Relaxed structures from a DFT study of F on O's site in amorphous In-Ga-Zn oxide (In:Ga:Zn = 3:1:2)

They can include metastable forms and reference structures, such as a clean host or a free molecule. Learned potentials proposed many of the starting structures, and made any amorphous part.

A periodic cell (FGa12In36O95Zn24, charge +1), relaxed in r2SCAN:
168
Lattice="12.9333 0 0 0 12.9333 0 0 0 12.9333" pbc="T T T"
O 4.851 8.483 0.039
O 7.165 6.655 0.219
O 7.966 4.035 0.316
Ga 1.133 5.085 0.393
O 7.107 10.585 0.38
O 7.639 0.733 0.675
Zn 3.264 2.55 0.724
In 6.061 4.771 0.785
O 4.242 5.592 0.939
O 12.303 5.179 1.007
O 10.706 12.584 1.091
Zn 11.109 6.656 1.188
F 12.34 8.364 1.186
In 8.909 11.445 1.212
O 0.205 0.546 1.325
O 10.477 3.16 1.262
O 1.822 6.669 1.283
Zn 8.519 7.656 1.275
Ga 12.582 11.732 1.29
In 1.488 8.853 1.405
Zn 5.913 9.302 1.419
O 1.827 3.824 1.575
O 9.841 9.464 1.619
O 1.716 11.008 1.965
In 3.621 11.855 1.987
O 3.097 1.027 2.114
O 5.598 12.646 2.133
In 10.855 1.364 2.328
In 8.834 4.165 2.254
O 9.571 6.175 2.298
Ga 7.232 0.979 2.511
O 7.218 8.391 2.593
In 3.137 5.479 2.685
O 4.76 10.127 2.829
O 12.283 10.703 2.811
O 8.768 2.138 2.9
In 12.866 4.288 2.946
O 6.866 4.878 2.863
Ga 11.079 9.366 2.993
O 8.049 12.159 3.012
In 1.221 1.142 3.096
O 12.495 2.328 3.323
Zn 4.165 1.899 3.547
O 6.066 1.977 3.534
O 1.684 8.69 3.461
O 4.321 6.932 3.595
In 6.419 6.796 3.803
O 11.724 7.786 3.757
In 6.133 11.439 3.834
O 4.057 3.931 3.869
O 1.385 5.409 4.023
O 11.259 4.743 4.146
Zn 8.253 9.02 4.133
O 10.588 0.364 4.16
In 1.064 10.721 4.173
In 3.719 8.813 4.293
In 10.2 6.489 4.361
O 9.98 9.92 4.396
O 2.49 1.825 4.671
O 0.623 12.727 4.682
Zn 9.153 2.123 4.816
In 6.197 3.691 4.751
O 8.322 7.189 4.856
In 0.691 7.434 4.904
O 3.068 10.706 4.927
In 9.131 11.925 4.908
O 7.446 10.448 5.175
In 2.431 3.859 5.313
O 5.527 8.339 5.418
O 5.286 12.469 5.435
O 8.039 0.65 5.454
O 8.241 3.755 5.588
O 6.167 5.625 5.621
O 0.19 9.616 5.775
In 11.79 0.577 5.855
O 2.575 7.611 5.937
Zn 11.217 9.9 5.872
Zn 1.856 0.625 6.093
O 10.699 2.439 6.089
In 11.701 4.395 6.197
O 0.597 3.583 6.254
In 4.438 6.636 6.294
Ga 4.036 11.45 6.304
O 10.245 5.904 6.482
O 10.601 11.767 6.501
O 5.578 2.685 6.557
In 8.063 5.725 6.629
In 6.468 0.828 6.742
O 3.546 4.8 6.74
O 12.839 6.65 6.715
In 6.737 9.249 6.861
O 2.81 12.366 7.256
O 0.248 0.834 7.406
O 2.953 2.218 7.456
O 4.887 10.313 7.539
In 9.227 2.803 7.557
Zn 1.587 7.052 7.688
O 7.615 7.527 7.71
O 11.005 9.183 7.669
Zn 0.212 9.825 7.739
Zn 0.997 2.634 7.842
Ga 4.405 3.463 7.789
Zn 11.221 7.203 7.769
O 7.783 10.602 8.132
O 7.997 1.308 8.169
O 4.473 7.513 8.215
In 9.935 10.871 8.342
O 5.316 0.11 8.402
Ga 3.571 0.735 8.422
O 8.486 4.562 8.394
O 1.584 8.784 8.75
O 10.928 3.187 8.808
O 5.352 4.766 8.755
In 3.593 9.3 8.921
O 2.337 5.854 9.016
Zn 0.448 12.776 9.14
O 12.75 10.989 9.211
In 6.08 11.27 9.236
Ga 4.156 6.047 9.298
O 10.026 6.896 9.331
Ga 8.274 7.374 9.413
Zn 10.369 4.895 9.473
O 0.927 3.309 9.624
O 2.247 0.537 9.699
O 4.183 2.574 9.707
Zn 7.026 4.322 9.668
O 12.314 5.812 9.668
O 9.946 12.335 9.699
Ga 0.997 5.137 10.041
In 8.33 0.767 10.09
Zn 12.009 2.481 10.204
O 5.151 9.687 10.319
Zn 2.389 2.444 10.467
O 7.43 6.081 10.493
O 2.639 10.762 10.539
O 7.848 8.696 10.644
In 0.773 9.787 10.73
O 12.554 0.676 10.849
O 7.105 2.62 10.766
Zn 11.259 6.89 10.918
O 7.169 12.075 10.85
O 4.514 6.628 10.973
O 12.11 8.573 11.111
Ga 5.316 2.328 11.176
Zn 7.974 10.393 11.408
O 4.969 0.553 11.462
O 9.702 1.436 11.532
O 10.28 4.941 11.55
In 6.216 7.702 11.517
In 3.048 12.654 11.456
In 10.901 12.568 11.591
O 1.803 5.413 11.704
Zn 3.852 9.822 11.917
O 12.642 3.176 12.028
Zn 8.578 5.705 12.095
O 2.324 1.586 12.232
O 9.656 10.929 12.155
O 2.099 8.782 12.362
O 12.483 10.965 12.544
Zn 0.414 1.452 12.552
Zn 8.321 2.287 12.561
In 3.266 6.915 12.574
In 10.945 9.36 12.594
O 10.038 7.416 12.696
O 4.965 3.091 12.849
Ga 11.215 3.954 12.759
O 4.05 11.492 12.926
In 6.071 12.417 12.855

A periodic cell (FGa12In36O95Zn24, charge +1), relaxed in HSE06:
168
Lattice="12.9333 0 0 0 12.9333 0 0 0 12.9333" pbc="T T T"
O 4.889 8.482 0.031
O 4.071 11.499 0.008
O 7.174 6.616 0.202
O 7.923 3.993 0.318
Ga 1.162 5.126 0.421
O 7.109 10.597 0.389
O 7.609 0.736 0.69
Zn 3.239 2.535 0.716
In 6.04 4.752 0.792
O 4.25 5.608 0.948
O 12.322 5.176 1.002
Zn 11.131 6.662 1.163
F 12.37 8.368 1.186
In 8.891 11.446 1.22
O 10.639 12.626 1.18
O 0.218 0.513 1.324
O 10.453 3.174 1.263
O 1.848 6.69 1.302
Zn 8.53 7.617 1.253
Ga 12.395 11.793 1.297
In 1.51 8.88 1.437
Zn 5.924 9.299 1.437
O 1.837 3.847 1.582
O 9.868 9.492 1.615
In 3.663 11.859 2
O 3.093 1.027 2.132
O 1.837 10.955 2.065
In 8.809 4.165 2.228
O 5.607 12.646 2.159
O 9.591 6.153 2.273
In 10.812 1.416 2.371
Ga 7.214 0.984 2.521
O 7.247 8.362 2.578
In 3.153 5.5 2.696
O 12.331 10.685 2.775
O 8.751 2.157 2.917
In 12.897 4.288 2.934
O 6.866 4.885 2.854
O 4.808 10.124 2.867
Ga 11.102 9.375 2.987
O 8.042 12.164 3.017
In 1.21 1.117 3.09
O 12.507 2.336 3.281
O 6.052 1.997 3.533
O 1.695 8.663 3.486
Zn 4.141 1.935 3.551
O 4.347 6.951 3.575
In 6.431 6.795 3.801
O 11.72 7.799 3.771
O 4.054 3.956 3.881
In 6.148 11.441 3.859
O 1.392 5.411 4.016
O 11.286 4.746 4.121
Zn 8.279 9.012 4.118
O 10.586 0.39 4.182
In 1.109 10.728 4.162
In 10.217 6.478 4.328
In 3.734 8.808 4.302
O 9.995 9.946 4.373
O 2.447 1.868 4.662
O 0.627 12.725 4.68
Zn 9.114 2.114 4.844
In 6.196 3.695 4.756
O 8.347 7.17 4.832
In 0.702 7.448 4.917
In 9.134 11.931 4.887
O 3.083 10.671 4.97
O 7.466 10.428 5.167
In 2.413 3.888 5.307
O 5.535 8.32 5.426
O 8.023 0.623 5.46
O 5.303 12.452 5.454
O 8.23 3.754 5.595
O 6.179 5.627 5.614
O 0.204 9.658 5.76
In 11.785 0.566 5.866
O 2.595 7.586 5.935
Zn 11.235 9.925 5.852
Zn 1.86 0.647 6.089
O 10.682 2.429 6.111
In 11.666 4.351 6.15
O 0.596 3.669 6.292
In 4.451 6.628 6.297
Ga 4.043 11.449 6.321
O 10.261 5.885 6.445
O 10.585 11.779 6.485
O 5.576 2.679 6.553
In 8.079 5.725 6.609
In 6.466 0.831 6.745
O 3.555 4.799 6.724
O 12.841 6.743 6.728
In 6.74 9.238 6.845
O 2.83 12.399 7.245
O 0.244 0.858 7.389
O 2.948 2.225 7.46
O 4.889 10.295 7.538
In 9.23 2.817 7.589
O 10.967 9.206 7.636
Zn 1.598 7.054 7.692
Zn 11.177 7.234 7.714
O 7.636 7.525 7.693
Zn 0.25 9.841 7.713
Zn 1 2.66 7.84
Ga 4.395 3.459 7.77
O 7.754 10.586 8.116
O 7.998 1.321 8.166
O 4.476 7.483 8.216
In 9.875 10.857 8.281
O 5.323 0.093 8.391
Ga 3.587 0.752 8.433
O 8.476 4.576 8.372
O 10.909 3.19 8.829
O 5.309 4.732 8.788
O 1.622 8.798 8.751
In 3.622 9.27 8.914
O 2.323 5.849 9.027
Zn 0.473 12.777 9.122
O 12.798 10.985 9.189
In 6.068 11.256 9.224
Ga 4.138 6.036 9.311
O 10.032 6.903 9.317
Ga 8.272 7.36 9.404
Zn 10.414 4.907 9.513
O 0.934 3.312 9.637
Zn 7.017 4.309 9.638
O 2.266 0.514 9.703
O 4.182 2.52 9.7
O 9.899 12.283 9.657
O 12.311 5.793 9.77
In 8.298 0.732 10.069
Ga 1.005 5.132 10.077
Zn 12.012 2.481 10.207
O 5.127 9.706 10.305
Zn 2.384 2.414 10.466
O 7.422 6.07 10.474
O 7.815 8.686 10.628
O 2.628 10.769 10.585
In 0.8 9.781 10.693
O 12.534 0.659 10.817
O 7.092 2.605 10.752
O 7.148 12.054 10.833
Zn 11.255 6.958 10.91
O 4.498 6.658 10.969
O 12.127 8.632 11.12
Ga 5.309 2.318 11.175
Zn 7.968 10.38 11.417
O 4.971 0.551 11.49
O 9.659 1.357 11.513
In 6.224 7.669 11.523
In 10.888 12.53 11.497
In 3.062 12.646 11.467
O 10.252 4.915 11.58
O 1.822 5.42 11.727
Zn 3.861 9.826 11.932
O 12.605 3.129 12.031
Zn 8.54 5.631 12.074
O 2.308 1.554 12.231
O 9.643 10.944 12.168
O 2.119 8.784 12.4
Zn 0.394 1.408 12.54
Zn 8.305 2.254 12.541
In 3.283 6.936 12.593
In 10.955 9.391 12.605
O 12.4 11.034 12.555
O 10.076 7.45 12.682
O 4.931 3.109 12.827
Ga 11.225 3.956 12.773
In 6.075 12.412 12.864

A periodic cell (FGa12In36O95Zn24, charge -1), relaxed in r2SCAN:
168
Lattice="12.9333 0 0 0 12.9333 0 0 0 12.9333" pbc="T T T"
O 4.836 8.426 0.043
O 4.037 11.497 0.067
O 7.236 6.712 0.211
O 7.969 4.04 0.306
Ga 1.13 5.073 0.316
O 7.048 10.555 0.384
O 7.573 0.762 0.672
Zn 3.276 2.651 0.692
In 6.077 4.809 0.731
O 12.305 5.169 0.936
O 4.247 5.567 0.918
Zn 11.102 6.639 1.074
O 1.831 6.678 1.087
F 12.25 8.311 1.236
In 8.84 11.359 1.241
O 10.542 12.582 1.231
O -0.001 0.645 1.297
O 10.521 3.192 1.311
Zn 8.5 7.707 1.332
In 1.575 8.897 1.285
Ga 12.335 11.835 1.312
Zn 5.814 9.285 1.455
O 1.806 3.87 1.559
O 9.814 9.377 1.6
O 3.157 1.203 2.027
In 3.681 11.969 2.048
In 8.827 4.168 2.239
O 9.585 6.197 2.227
O 5.644 12.645 2.192
In 10.882 1.404 2.381
Ga 7.218 0.973 2.518
In 3.107 5.532 2.626
O 7.181 8.438 2.632
O 1.75 11.83 2.56
O 12.345 10.657 2.725
O 6.877 4.904 2.844
O 8.75 2.145 2.895
In 12.886 4.223 2.873
Ga 11.125 9.332 2.947
O 4.731 10.163 2.898
O 8.028 12.13 3.03
In 1.26 0.966 3.071
O 12.585 2.28 3.382
Zn 4.145 1.997 3.488
O 6.054 1.997 3.528
O 4.33 6.994 3.467
O 1.655 8.741 3.454
O 4.05 3.999 3.846
In 6.391 6.809 3.799
O 11.713 7.798 3.825
In 6.137 11.411 3.906
O 1.362 5.426 3.959
O 11.262 4.705 4.073
O 10.554 0.417 4.205
Zn 8.292 9.007 4.167
In 1.071 10.768 4.225
In 10.205 6.458 4.299
In 3.678 8.784 4.303
O 10.007 9.957 4.323
O 2.494 1.806 4.646
In 6.205 3.687 4.741
Zn 9.126 2.087 4.819
O 8.327 7.154 4.811
In 0.693 7.433 4.865
In 9.139 11.921 4.889
O 0.533 12.737 4.869
In 2.414 3.865 5.245
O 7.472 10.408 5.221
O 3 10.547 5.158
O 7.978 0.616 5.419
O 5.494 8.304 5.458
O 8.239 3.745 5.574
O 6.162 5.617 5.606
O 5.264 12.337 5.553
O 0.138 9.639 5.747
In 11.774 0.584 5.917
O 2.59 7.486 5.901
Zn 11.174 9.893 5.894
Zn 1.863 0.642 6.114
O 10.68 2.448 6.093
In 11.692 4.372 6.134
O 0.617 3.648 6.258
O 10.245 5.879 6.413
In 4.453 6.593 6.368
O 5.584 2.634 6.52
Ga 3.997 11.338 6.452
O 10.559 11.783 6.512
In 8.067 5.725 6.602
O 3.549 4.739 6.714
O 12.823 6.684 6.703
In 6.447 0.772 6.757
In 6.69 9.242 6.903
O 2.751 12.334 7.311
O 2.961 2.167 7.442
O 0.219 0.887 7.478
O 10.592 9.12 7.537
Zn 0.572 10.12 7.52
In 9.218 2.82 7.562
Zn 11.162 7.26 7.639
Ga 4.415 3.409 7.75
Zn 1.592 7.041 7.654
O 7.638 7.524 7.692
O 4.837 10.219 7.701
Zn 1.021 2.65 7.813
O 8.012 1.286 8.147
O 7.669 10.662 8.141
O 4.609 7.41 8.303
In 9.798 10.86 8.296
O 5.282 0.112 8.438
O 8.497 4.582 8.368
Ga 3.529 0.704 8.46
O 1.677 8.859 8.498
O 5.422 4.7 8.664
O 10.933 3.209 8.785
O 2.405 5.867 9.002
O 12.849 10.971 9.064
In 3.647 9.042 9.186
Zn 0.452 12.794 9.174
O 10.097 6.883 9.28
In 5.99 11.262 9.295
Ga 4.242 5.93 9.356
Ga 8.34 7.37 9.38
Zn 10.428 4.906 9.505
O 0.939 3.319 9.583
O 2.231 0.583 9.747
O 4.171 2.611 9.704
Zn 7.061 4.34 9.67
O 9.911 12.287 9.689
O 12.37 5.797 9.791
Ga 1.07 5.128 10.027
In 8.309 0.746 10.079
Zn 12.037 2.496 10.154
Zn 2.387 2.488 10.491
O 7.517 6.09 10.47
In 0.917 9.645 10.467
O 5.225 9.677 10.468
O 7.899 8.7 10.596
O 7.108 2.605 10.737
O 2.6 10.877 10.668
O 12.509 0.686 10.814
Zn 11.323 6.99 10.864
O 7.141 12.081 10.869
O 4.795 6.265 11.051
O 2.629 8.314 11.079
O 12.226 8.647 11.125
Ga 5.312 2.335 11.153
Zn 7.942 10.384 11.402
O 4.935 0.565 11.475
O 9.661 1.386 11.548
O 10.202 4.807 11.523
In 6.248 7.726 11.499
In 2.996 12.702 11.549
In 10.868 12.54 11.565
O 1.952 5.169 11.659
O 12.625 3.177 11.984
Zn 3.772 9.794 11.99
Zn 8.634 5.761 12.086
O 9.609 10.905 12.182
O 2.278 1.64 12.251
In 3.325 6.822 12.42
Zn 0.368 1.452 12.522
Zn 8.276 2.284 12.543
O 10.142 7.402 12.514
In 10.995 9.388 12.582
O 12.326 11.116 12.559
Ga 11.199 3.925 12.739
O 4.987 3.126 12.8
In 6.05 12.412 12.858

A periodic cell (FGa12In36O95Zn24, charge -1), relaxed in HSE06:
168
Lattice="12.9333 0 0 0 12.9333 0 0 0 12.9333" pbc="T T T"
O 4.855 8.437 0.025
O 4.075 11.512 0.101
O 7.24 6.692 0.203
O 7.944 4.02 0.305
Ga 1.152 5.119 0.332
O 7.057 10.567 0.4
O 7.535 0.779 0.683
Zn 3.26 2.649 0.684
In 6.068 4.799 0.736
O 12.321 5.169 0.931
O 4.263 5.598 0.916
Zn 11.109 6.642 1.052
O 1.859 6.705 1.089
F 12.258 8.309 1.234
O 12.932 0.624 1.317
O 10.512 3.191 1.314
Zn 8.507 7.686 1.329
In 1.602 8.935 1.299
In 8.845 11.344 1.254
Ga 12.276 11.847 1.326
O 10.51 12.591 1.301
Zn 5.811 9.291 1.465
O 1.819 3.903 1.557
O 9.832 9.383 1.609
O 3.156 1.221 2.038
In 3.706 11.986 2.064
In 8.814 4.158 2.216
O 9.598 6.176 2.212
O 5.651 12.65 2.236
In 10.876 1.422 2.403
Ga 7.211 0.977 2.528
In 3.127 5.554 2.623
O 7.191 8.42 2.624
O 1.807 11.858 2.625
O 12.373 10.658 2.72
O 6.883 4.91 2.833
O 8.746 2.154 2.903
In 12.913 4.233 2.857
O 4.748 10.169 2.923
Ga 11.144 9.342 2.952
O 8.029 12.126 3.029
In 1.262 0.967 3.081
O 12.6 2.298 3.352
Zn 4.134 2.033 3.494
O 6.051 2.024 3.522
O 4.347 7.007 3.466
O 1.67 8.751 3.47
O 4.042 4.025 3.847
In 6.402 6.805 3.793
O 11.714 7.807 3.833
O 1.368 5.438 3.943
In 6.149 11.414 3.924
O 11.28 4.708 4.04
O 10.552 0.447 4.228
Zn 8.308 9.001 4.158
In 1.094 10.782 4.235
In 10.224 6.453 4.273
In 3.69 8.787 4.313
O 10.019 9.972 4.314
O 2.469 1.846 4.65
In 6.218 3.688 4.744
Zn 9.107 2.07 4.835
O 8.351 7.137 4.789
In 0.704 7.454 4.865
In 9.148 11.924 4.867
O 0.529 12.75 4.881
In 2.398 3.898 5.233
O 7.482 10.394 5.212
O 2.999 10.52 5.2
O 7.966 0.588 5.42
O 5.504 8.289 5.457
O 8.239 3.739 5.574
O 6.179 5.614 5.594
O 5.275 12.321 5.566
O 0.144 9.682 5.74
In 11.771 0.566 5.936
O 2.608 7.466 5.885
Zn 11.185 9.904 5.897
Zn 1.867 0.661 6.122
O 10.67 2.432 6.125
In 11.662 4.321 6.071
O 0.616 3.731 6.286
In 4.465 6.582 6.346
O 10.268 5.856 6.38
O 5.585 2.62 6.507
Ga 4.006 11.336 6.468
O 10.543 11.79 6.504
In 8.088 5.725 6.578
O 3.563 4.735 6.69
O 12.833 6.78 6.701
In 6.448 0.768 6.758
In 6.695 9.232 6.887
O 2.771 12.354 7.31
O 2.953 2.169 7.448
O 0.214 0.907 7.478
O 10.532 9.121 7.505
Zn 0.668 10.144 7.493
In 9.215 2.825 7.589
Zn 1.604 7.051 7.645
Zn 11.14 7.271 7.607
Ga 4.407 3.396 7.719
O 7.642 7.515 7.675
O 4.845 10.196 7.693
Zn 1.015 2.673 7.806
O 8.013 1.286 8.146
O 7.647 10.648 8.125
O 8.475 4.588 8.336
O 4.614 7.364 8.284
In 9.752 10.851 8.253
O 5.288 0.093 8.425
Ga 3.544 0.721 8.479
O 1.737 8.875 8.49
O 5.38 4.651 8.695
O 10.887 3.191 8.834
O 2.389 5.853 8.995
O 12.905 10.962 9.036
In 3.689 8.985 9.18
Zn 0.472 12.789 9.174
O 10.088 6.881 9.268
In 5.984 11.251 9.278
Ga 4.221 5.905 9.35
Ga 8.326 7.354 9.37
Zn 10.464 4.91 9.54
O 0.932 3.318 9.591
Zn 7.055 4.328 9.648
O 4.163 2.545 9.698
O 9.878 12.236 9.672
O 2.25 0.55 9.76
O 12.365 5.794 9.829
Ga 1.063 5.124 10.036
In 8.289 0.713 10.064
Zn 12.027 2.474 10.167
In 0.934 9.637 10.442
Zn 2.372 2.456 10.481
O 7.513 6.075 10.462
O 5.185 9.715 10.452
O 7.844 8.692 10.572
O 7.096 2.587 10.726
O 12.49 0.656 10.807
Zn 11.323 7.047 10.835
O 2.518 10.899 10.824
O 7.124 12.063 10.855
O 4.78 6.287 11.032
O 2.644 8.307 11.049
O 12.231 8.691 11.121
Ga 5.306 2.324 11.151
Zn 7.934 10.371 11.411
O 4.938 0.565 11.51
O 9.623 1.32 11.539
In 6.251 7.696 11.509
In 10.85 12.507 11.517
O 10.201 4.8 11.553
In 3.006 12.714 11.588
O 1.938 5.2 11.664
O 12.595 3.133 11.988
Zn 3.763 9.808 11.996
Zn 8.62 5.731 12.077
O 9.598 10.896 12.195
O 2.257 1.629 12.255
In 3.333 6.845 12.415
Zn 0.347 1.416 12.526
Zn 8.255 2.264 12.523
O 10.152 7.427 12.506
In 11.002 9.397 12.593
O 12.267 11.141 12.578
O 4.962 3.154 12.774
Ga 11.211 3.923 12.755
In 6.061 12.409 12.866

A periodic cell (Ga12In36O96Zn24), relaxed in r2SCAN:
168
Lattice="12.9333 0 0 0 12.9333 0 0 0 12.9333" pbc="T T T"
O 4.832 8.485 0.046
O 4.027 11.517 0.053
Ga 1.033 4.787 0.239
O 7.191 6.713 0.2
O 7.974 4.069 0.306
O 7.088 10.59 0.362
O 7.641 0.785 0.663
Zn 3.323 2.592 0.691
In 6.096 4.82 0.768
O 12.255 5.123 1.028
O 4.303 5.673 0.972
O 10.401 3.049 1.127
Zn 11.133 6.67 1.092
O 10.644 12.563 1.128
O 1.759 6.478 1.22
In 8.893 11.397 1.223
O 0.05 0.669 1.256
Zn 8.493 7.687 1.304
O 12.078 8.375 1.293
Ga 12.484 11.822 1.284
In 1.186 8.475 1.386
Zn 5.88 9.322 1.419
O 1.863 3.786 1.567
O 9.685 9.396 1.619
In 3.686 11.976 2.046
O 3.192 1.176 2.051
O 5.666 12.665 2.145
In 8.862 4.184 2.23
O 9.595 6.198 2.247
In 10.921 1.384 2.322
O 1.712 11.772 2.433
Ga 7.262 1.005 2.505
In 3.116 5.451 2.648
O 7.155 8.408 2.614
O 12.332 10.694 2.736
Ga 11.167 9.275 2.834
O 4.759 10.179 2.842
O 8.783 2.179 2.901
In 12.915 4.271 2.947
O 6.891 4.906 2.862
In 1.276 0.992 3.039
O 8.068 12.174 3.002
O 12.59 2.304 3.326
O 1.681 8.774 3.37
Zn 4.184 1.96 3.53
O 6.094 1.991 3.548
O 4.276 6.905 3.651
In 6.402 6.815 3.808
In 6.182 11.435 3.85
O 4.08 3.958 3.871
O 1.396 5.424 4.024
O 11.734 7.834 3.95
O 11.246 4.694 4.109
Zn 8.336 9.023 4.067
O 10.597 0.409 4.15
In 3.71 8.837 4.245
In 1.062 10.797 4.213
In 10.221 6.467 4.322
O 10.051 9.948 4.264
O 2.507 1.8 4.642
In 6.229 3.705 4.747
Zn 9.174 2.098 4.8
O 8.347 7.192 4.819
O 0.566 12.771 4.821
In 0.697 7.481 4.925
In 9.187 11.918 4.856
O 3.053 10.649 5.024
O 7.512 10.424 5.152
In 2.441 3.842 5.284
O 8.056 0.622 5.435
O 5.522 8.357 5.399
O 5.314 12.43 5.457
O 8.261 3.754 5.602
O 6.179 5.638 5.624
O 0.22 9.642 5.786
Zn 11.228 9.85 5.778
In 11.796 0.594 5.878
O 2.557 7.64 5.929
Zn 1.868 0.652 6.11
O 10.695 2.435 6.08
O 0.615 3.628 6.248
In 11.69 4.37 6.186
In 4.412 6.647 6.237
Ga 4.044 11.438 6.335
O 10.255 5.898 6.45
O 10.623 11.76 6.466
O 5.619 2.684 6.559
In 8.079 5.753 6.61
In 6.498 0.813 6.735
O 3.566 4.798 6.711
O 12.844 6.68 6.748
In 6.752 9.261 6.825
O 2.845 12.405 7.276
O 2.976 2.234 7.444
O 0.24 0.904 7.462
In 9.203 2.844 7.524
O 11.013 9.21 7.615
O 4.909 10.308 7.57
Zn 1.584 7.099 7.695
Zn 11.194 7.238 7.698
O 7.635 7.55 7.688
Zn 0.215 9.864 7.736
Zn 1.042 2.678 7.821
Ga 4.432 3.475 7.762
O 7.789 10.616 8.106
O 8.043 1.303 8.15
O 4.471 7.507 8.177
In 9.933 10.888 8.288
O 5.359 0.112 8.412
Ga 3.619 0.767 8.444
O 8.484 4.596 8.389
O 10.972 3.273 8.695
O 5.342 4.755 8.787
O 1.603 8.824 8.763
In 3.62 9.281 8.948
O 2.335 5.86 8.983
Zn 0.495 12.809 9.125
O 12.778 11.039 9.205
In 6.1 11.256 9.242
Ga 4.154 6.06 9.28
O 10.037 6.919 9.283
Ga 8.279 7.391 9.399
Zn 10.374 4.922 9.483
O 0.932 3.315 9.62
O 2.282 0.535 9.713
O 4.211 2.526 9.676
Zn 7.044 4.344 9.678
O 9.945 12.316 9.687
O 12.318 5.799 9.773
Zn 12.022 2.466 10.035
Ga 1.024 5.147 10.041
In 8.335 0.779 10.085
Zn 2.415 2.454 10.449
O 5.141 9.706 10.355
O 7.425 6.114 10.486
O 7.823 8.73 10.597
O 2.648 10.769 10.617
O 7.138 2.625 10.734
In 0.777 9.856 10.75
O 12.534 0.781 10.824
O 7.183 12.085 10.85
O 4.472 6.711 10.94
Zn 11.274 6.982 10.864
O 12.099 8.678 11.054
Ga 5.356 2.341 11.154
Zn 8.006 10.404 11.4
O 4.983 0.577 11.497
O 9.739 1.42 11.502
O 10.189 4.74 11.483
In 6.199 7.746 11.507
In 3.065 12.675 11.492
In 10.923 12.548 11.56
O 1.883 5.353 11.678
Zn 3.802 9.823 12.001
Zn 8.629 5.763 12.073
O 2.338 1.615 12.214
O 12.846 3.362 12.151
O 9.683 10.904 12.164
Zn 0.427 1.508 12.505
O 10.064 7.326 12.505
O 2.042 8.771 12.454
O 12.488 11.074 12.514
Zn 8.442 2.318 12.598
In 3.229 6.875 12.576
In 10.966 9.333 12.629
Ga 11.222 3.934 12.724
O 4.969 3.196 12.762
In 6.095 12.435 12.864
